Relaxed structures: Fm-3m CaS(100) on P63/mmc MnTe(10-12)

5 cells of CaS(100) on 2 of MnTe(10-12), with [011] along [1-210]; the film is strained by +2.3% and −3.5% in the plane and +0.4% along its normal. The learned potential PET-MAD placed the film on the substrate, for up to three pairs of terminations. DFT then relaxed up to 6 Å on each side of the interface, with the rest of the substrate held and the rest of the film rigid, and the same atoms of each slab alone.

The interface (35 Ca, 40 Mn, 35 S and 40 Te atoms), relaxed in r2SCAN+rVV10:
150
Lattice="4.1127 0 0 0 19.383 0 0 0 57.6" pbc="T T F"
Te 2.058 2.885 7.238
Te 2.058 12.577 7.238
Mn 0.001 1.053 7.879
Mn 0.001 10.745 7.879
Mn 2.054 5.636 8.044
Te 2.057 8.469 8.002
Mn 2.054 15.327 8.044
Te 2.057 18.16 8.002
Te 0.001 5.329 9.926
Te 0.001 15.02 9.926
Mn 2.057 3.224 10.182
Mn 0.002 8.206 10.208
Mn 2.057 12.915 10.182
Mn 0.002 17.897 10.208
Te 0.002 1.311 10.745
Te 0.002 11.002 10.745
Te 2.056 7.89 12.431
Te 2.056 17.582 12.431
Mn 2.056 1.058 12.833
Mn 0 5.904 12.833
Mn 2.056 10.749 12.833
Mn 0 15.595 12.833
Te 2.056 3.917 13.236
Te 2.056 13.609 13.236
Te 0 0.817 14.846
Te 0 10.508 14.846
Mn 0 3.676 15.248
Mn 2.056 8.522 15.248
Mn 0 13.367 15.248
Mn 2.056 18.213 15.248
Te 0 6.535 15.651
Te 0 16.227 15.651
Te 2.056 3.435 17.261
Te 2.056 13.126 17.261
Mn 0 1.448 17.663
Mn 2.056 6.294 17.663
Mn 0 11.139 17.663
Mn 2.056 15.985 17.663
Te 2.056 9.153 18.066
Te 2.056 18.844 18.066
Te 0 6.052 19.676
Te 0 15.744 19.676
Mn 2.056 4.066 20.079
Mn 0 8.912 20.079
Mn 2.056 13.757 20.079
Mn 0 18.603 20.079
Te 0 2.079 20.481
Te 0 11.771 20.481
Te 2.056 8.67 22.091
Te 2.056 18.362 22.091
Mn 2.056 1.838 22.494
Mn 0 6.684 22.494
Mn 2.056 11.529 22.494
Mn 0 16.375 22.494
Te 2.056 4.697 22.896
Te 2.056 14.389 22.896
Te 0 1.597 24.506
Te 0 11.288 24.506
Mn 0 4.456 24.909
Mn 2.056 9.302 24.909
Mn 0 14.147 24.909
Mn 2.056 18.993 24.909
Te 4.108 7.295 25.386
Te 4.112 17.036 25.371
Te 2.041 4.134 26.95
Te 2.045 14.005 26.962
Mn 4.101 12.081 27.303
Mn 2.063 16.79 27.333
Mn 2.048 6.982 27.481
Te 2.046 9.964 27.634
Mn 4.089 2.111 27.688
Te 2.031 0.12 28.079
Mn 4.103 9.641 29.394
Te 4.089 6.928 29.63
Mn 2.012 4.744 29.734
Te 4.067 16.21 29.815
Te 4.084 12.264 30.138
Te 4.069 2.983 30.345
Mn 2.011 18.062 30.419
Mn 2.023 14.102 30.583
S 2.005 18.226 32.842
Ca 4.06 0.909 33.14
S 2.007 14.266 33.053
Ca 4.062 16.222 33.084
S 2.003 6.43 33.24
Ca 4.059 8.314 33.209
S 2.003 10.281 33.235
Ca 4.06 12.143 33.239
Ca 4.06 4.531 33.251
S 2.004 2.633 33.457
S 4.058 16.194 35.931
S 4.058 0.616 36.035
Ca 2.001 10.313 36.041
S 4.058 12.326 36.04
Ca 2.001 14.234 36.021
Ca 2.001 18.149 36.038
Ca 2.001 2.623 36.122
S 4.057 4.543 36.12
Ca 2.001 6.459 36.051
S 4.057 8.413 36.069
Ca 4.057 0.665 38.892
S 2.001 2.603 38.892
Ca 4.057 4.541 38.892
S 2.001 6.479 38.892
Ca 4.057 8.418 38.892
S 2.001 10.356 38.892
Ca 4.057 12.294 38.892
S 2.001 14.233 38.892
Ca 4.057 16.171 38.892
S 2.001 18.109 38.892
S 4.057 0.665 41.746
Ca 2.001 2.603 41.746
S 4.057 4.541 41.746
Ca 2.001 6.479 41.746
S 4.057 8.418 41.746
Ca 2.001 10.356 41.746
S 4.057 12.294 41.746
Ca 2.001 14.233 41.746
S 4.057 16.171 41.746
Ca 2.001 18.109 41.746
Ca 4.057 0.665 44.599
S 2.001 2.603 44.599
Ca 4.057 4.541 44.599
S 2.001 6.479 44.599
Ca 4.057 8.418 44.599
S 2.001 10.356 44.599
Ca 4.057 12.294 44.599
S 2.001 14.233 44.599
Ca 4.057 16.171 44.599
S 2.001 18.109 44.599
S 4.056 0.665 47.424
S 4.056 4.541 47.424
S 4.056 8.418 47.424
S 4.056 12.294 47.424
S 4.056 16.171 47.424
Ca 2.001 2.603 47.46
Ca 2.001 6.479 47.46
Ca 2.001 10.356 47.46
Ca 2.001 14.232 47.46
Ca 2.001 18.109 47.46
Ca 4.059 0.663 50.222
Ca 4.059 4.54 50.222
Ca 4.059 8.416 50.222
Ca 4.059 12.293 50.222
Ca 4.059 16.169 50.222
S 2.003 2.602 50.304
S 2.003 6.479 50.304
S 2.003 10.355 50.304
S 2.003 14.232 50.304
S 2.003 18.108 50.304

The strained slab of Fm-3m CaS(100) alone (35 Ca and 35 S atoms), relaxed in r2SCAN+rVV10:
70
Lattice="4.1127 0 0 0 19.383 0 0 0 30.24" pbc="T T F"
S 1.988 2.606 6.559
S 1.988 6.482 6.56
S 1.988 10.359 6.56
S 1.988 14.236 6.559
S 1.988 18.112 6.559
Ca 4.045 0.667 6.654
Ca 4.044 4.544 6.654
Ca 4.045 8.421 6.654
Ca 4.045 12.297 6.654
Ca 4.045 16.174 6.654
S 4.044 0.668 9.435
Ca 1.988 2.607 9.413
S 4.044 4.545 9.435
Ca 1.988 6.483 9.413
S 4.044 8.421 9.435
Ca 1.988 10.36 9.413
S 4.044 12.298 9.435
Ca 1.988 14.236 9.413
S 4.044 16.175 9.435
Ca 1.988 18.113 9.413
Ca 4.044 0.669 12.267
S 1.988 2.607 12.267
Ca 4.044 4.546 12.267
S 1.988 6.484 12.267
Ca 4.044 8.422 12.267
S 1.988 10.361 12.267
Ca 4.044 12.299 12.267
S 1.988 14.237 12.267
Ca 4.044 16.175 12.267
S 1.988 18.114 12.267
S 4.044 0.669 15.12
Ca 1.988 2.607 15.12
S 4.044 4.546 15.12
Ca 1.988 6.484 15.12
S 4.044 8.422 15.12
Ca 1.988 10.361 15.12
S 4.044 12.299 15.12
Ca 1.988 14.237 15.12
S 4.044 16.175 15.12
Ca 1.988 18.114 15.12
Ca 4.044 0.669 17.974
S 1.988 2.607 17.974
Ca 4.044 4.546 17.974
S 1.988 6.484 17.974
Ca 4.044 8.422 17.974
S 1.988 10.361 17.974
Ca 4.044 12.299 17.974
S 1.988 14.237 17.974
Ca 4.044 16.175 17.974
S 1.988 18.114 17.974
S 4.044 0.669 20.799
Ca 1.988 2.607 20.835
S 4.044 4.546 20.799
Ca 1.988 6.484 20.835
S 4.044 8.422 20.799
Ca 1.988 10.361 20.835
S 4.044 12.299 20.799
Ca 1.988 14.237 20.835
S 4.044 16.176 20.799
Ca 1.988 18.114 20.835
Ca 4.046 0.667 23.596
Ca 4.046 4.544 23.596
Ca 4.046 8.421 23.596
Ca 4.046 12.297 23.596
Ca 4.046 16.174 23.596
S 1.99 2.607 23.679
S 1.99 6.483 23.679
S 1.99 10.36 23.679
S 1.99 14.236 23.679
S 1.99 18.113 23.679
